Relaxed crystal structures

Hf4GeSb7 (Pm), relaxed in r2SCAN:
{"group": "Pm", "cell": {"a": 7.326, "b": 3.961, "c": 9.549, "beta": 90.43}, "sites": [["Hf", "1a", 0, 0, 0], ["Hf", "1a", 0.4925, 0, 0.172], ["Hf", "1b", 0.0173, 0.5, 0.5059], ["Hf", "1b", 0.5181, 0.5, 0.684], ["Ge", "1a", 0.3903, 0, 0.8864], ["Sb", "1a", 0.3247, 0, 0.4922], ["Sb", "1a", 0.8296, 0, 0.6967], ["Sb", "1a", 0.8868, 0, 0.2941], ["Sb", "1b", 0.1467, 0.5, 0.8016], ["Sb", "1b", 0.1878, 0.5, 0.19], ["Sb", "1b", 0.6228, 0.5, 0.3864], ["Sb", "1b", 0.6788, 0.5, 0.9825]]}

Hf3Rh3Ge2Sb (P-62m), relaxed in r2SCAN:
{"group": "P-62m", "cell": {"a": 6.654, "c": 4.042}, "sites": [["Hf", "3g", 0.5559, 0, 0.5], ["Rh", "3f", 0.2618, 0, 0], ["Ge", "2c", "1/3", "2/3", 0], ["Sb", "1b", 0, 0, 0.5]]}

HfRuSb (P-62m), relaxed in r2SCAN:
{"group": "P-62m", "cell": {"a": 6.789, "c": 4.184}, "sites": [["Hf", "3g", 0.568, 0, 0.5], ["Ru", "3f", 0.2448, 0, 0], ["Sb", "2c", "1/3", "2/3", 0], ["Sb", "1b", 0, 0, 0.5]]}

Hf3Ru3Ge2Sb (P-62m), relaxed in r2SCAN:
{"group": "P-62m", "cell": {"a": 6.682, "c": 3.975}, "sites": [["Hf", "3g", 0.5557, 0, 0.5], ["Ru", "3f", 0.2547, 0, 0], ["Ge", "2c", "1/3", "2/3", 0], ["Sb", "1b", 0, 0, 0.5]]}

Hf3Zn4Ge2 (P-62m), relaxed in r2SCAN:
{"group": "P-62m", "cell": {"a": 6.708, "c": 3.821}, "sites": [["Hf", "3g", 0.5909, 0, 0.5], ["Zn", "3f", 0.2405, 0, 0], ["Ge", "2c", "1/3", "2/3", 0], ["Zn", "1b", 0, 0, 0.5]]}

HfRhGe (P-62m), relaxed in PBEsol:
{"group": "P-62m", "cell": {"a": 6.54, "c": 3.895}, "sites": [["Hf", "3g", 0.5754, 0, 0.5], ["Rh", "3f", 0.247, 0, 0], ["Ge", "2c", "1/3", "2/3", 0], ["Ge", "1b", 0, 0, 0.5]]}

HfIrGe (P-62m), relaxed in r2SCAN:
{"group": "P-62m", "cell": {"a": 6.522, "c": 3.998}, "sites": [["Hf", "3g", 0.5736, 0, 0.5], ["Ir", "3f", 0.2471, 0, 0], ["Ge", "2c", "1/3", "2/3", 0], ["Ge", "1b", 0, 0, 0.5]]}

HfPtGe (P-62m), relaxed in r2SCAN:
{"group": "P-62m", "cell": {"a": 6.724, "c": 3.888}, "sites": [["Hf", "3g", 0.5872, 0, 0.5], ["Pt", "3f", 0.2641, 0, 0], ["Ge", "2c", "1/3", "2/3", 0], ["Ge", "1b", 0, 0, 0.5]]}

Hf3Ir3Ge2Sb (P-62m), relaxed in r2SCAN:
{"group": "P-62m", "cell": {"a": 6.607, "c": 4.119}, "sites": [["Hf", "3g", 0.5584, 0, 0.5], ["Ir", "3f", 0.2595, 0, 0], ["Ge", "2c", "1/3", "2/3", 0], ["Sb", "1b", 0, 0, 0.5]]}

HfCuGe (P-62m), relaxed in r2SCAN:
{"group": "P-62m", "cell": {"a": 6.498, "c": 3.892}, "sites": [["Hf", "3g", 0.5832, 0, 0.5], ["Cu", "3f", 0.2432, 0, 0], ["Ge", "2c", "1/3", "2/3", 0], ["Ge", "1b", 0, 0, 0.5]]}
